Relaxed structures: P6322 Ni3N(10-11) on Fmmm Rb2P3(111)

4 cells of Ni3N(10-11) on 2 of Rb2P3(111), with [1-10-1] along [01-1]; the film is strained by +2.5% and −3.4% in the plane and +0.5% along its normal. The learned potential PET-MAD placed the film on the substrate, for up to three pairs of terminations. DFT then relaxed up to 6 Å on each side of the interface, with the rest of the substrate held and the rest of the film rigid, and the same atoms of each slab alone.

The strained slab of P6322 Ni3N(10-11) alone (32 N and 96 Ni atoms), relaxed in r2SCAN+rVV10:
128
Lattice="-3.5027 7.9866 0 -9.6204 -7.9866 0 0 0 24" pbc="T T F"
Ni -6.543 -4.817 6.699
Ni -10.7 -2.82 6.699
Ni -1.733 -0.823 6.699
Ni -5.889 1.173 6.699
Ni -8.353 -6.642 6.986
Ni -3.543 -2.649 6.986
Ni -7.699 -0.652 6.986
Ni -2.889 3.341 6.986
N -8.292 -4.856 7.051
N -3.481 -0.863 7.051
N -7.638 1.134 7.051
N -2.828 5.127 7.051
Ni -8.239 -3.082 7.365
Ni -12.396 -1.085 7.365
Ni -3.429 0.911 7.365
Ni -7.585 2.908 7.365
N -6.724 -2.026 7.554
N -10.88 -0.029 7.554
N -1.914 1.968 7.554
N -6.07 3.964 7.554
Ni -10.035 -4.906 7.681
Ni -5.225 -0.912 7.681
Ni -9.381 1.084 7.681
Ni -4.571 5.078 7.681
Ni -5.677 -3.308 8.306
Ni -9.834 -1.312 8.306
Ni -0.867 0.685 8.306
Ni -5.024 2.682 8.306
Ni -7.562 -5.133 8.836
Ni -11.719 -3.136 8.836
Ni -2.752 -1.139 8.836
Ni -6.909 0.857 8.836
Ni -7.355 -1.604 9.292
Ni -11.511 0.393 9.292
Ni -2.545 2.389 9.292
Ni -6.701 4.386 9.292
Ni -9.275 -3.367 9.711
Ni -4.465 0.626 9.711
Ni -8.621 2.623 9.711
Ni -3.811 6.616 9.711
N -9.752 -7.56 10.01
N -4.942 -3.567 10.01
N -9.099 -1.57 10.01
N -4.288 2.423 10.01
Ni -9.717 -5.742 10.217
Ni -4.907 -1.749 10.217
Ni -9.063 0.248 10.217
Ni -4.253 4.241 10.217
N -8.202 -4.667 10.487
N -3.392 -0.674 10.487
N -7.548 1.323 10.487
N -2.738 5.316 10.487
Ni -6.7 -3.565 10.726
Ni -10.856 -1.569 10.726
Ni -1.889 0.428 10.726
Ni -6.046 2.424 10.726
Ni -11.334 -4.044 11.206
Ni -6.524 -0.051 11.206
Ni -10.68 1.945 11.206
Ni -5.87 5.939 11.206
Ni -8.342 -1.802 11.685
Ni -12.498 0.194 11.685
Ni -3.532 2.191 11.685
Ni -7.688 4.187 11.685
Ni -8.822 -4.244 12.186
Ni -4.011 -0.25 12.186
Ni -8.168 1.746 12.186
Ni -3.358 5.74 12.186
Ni -5.873 -2.05 12.62
Ni -10.029 -0.053 12.62
Ni -1.063 1.943 12.62
Ni -5.219 3.94 12.62
N -10.575 -4.24 12.892
N -5.765 -0.246 12.892
N -9.922 1.75 12.892
N -5.112 5.744 12.892
Ni -6.332 -4.428 13.128
Ni -10.489 -2.431 13.128
Ni -1.522 -0.434 13.128
Ni -5.679 1.562 13.128
N -9.605 -7.365 13.371
N -4.795 -3.372 13.371
N -8.952 -1.375 13.371
N -4.141 2.618 13.371
Ni -8.148 -6.215 13.65
Ni -3.338 -2.221 13.65
Ni -7.494 -0.225 13.65
Ni -2.684 3.768 13.65
Ni -7.913 -2.737 14.091
Ni -12.07 -0.74 14.091
Ni -3.103 1.256 14.091
Ni -7.26 3.253 14.091
Ni -9.803 -4.445 14.562
Ni -4.993 -0.452 14.562
Ni -9.149 1.545 14.562
Ni -4.339 5.538 14.562
Ni -5.446 -2.963 15.023
Ni -9.602 -0.966 15.023
Ni -0.636 1.031 15.023
Ni -4.792 3.027 15.023
Ni -7.342 -4.748 15.623
Ni -11.499 -2.752 15.623
Ni -2.532 -0.755 15.623
Ni -6.689 1.242 15.623
N -7.226 -2.921 15.867
N -11.382 -0.924 15.867
N -2.415 1.073 15.867
N -6.572 3.069 15.867
Ni -7.113 -1.109 16.106
Ni -11.269 0.887 16.106
Ni -2.303 2.884 16.106
Ni -6.459 4.881 16.106
N -10.412 -4.056 16.328
N -5.602 -0.063 16.328
N -9.759 1.934 16.328
N -4.948 5.927 16.328
Ni -8.962 -2.947 16.472
Ni -4.151 1.046 16.472
Ni -8.308 3.043 16.472
Ni -3.498 7.036 16.472
Ni -9.437 -5.476 16.763
Ni -4.627 -1.482 16.763
Ni -8.783 0.514 16.763
Ni -3.973 4.508 16.763
Ni -6.2 -3.174 17.292
Ni -10.356 -1.178 17.292
Ni -1.39 0.819 17.292
Ni -5.546 2.816 17.292
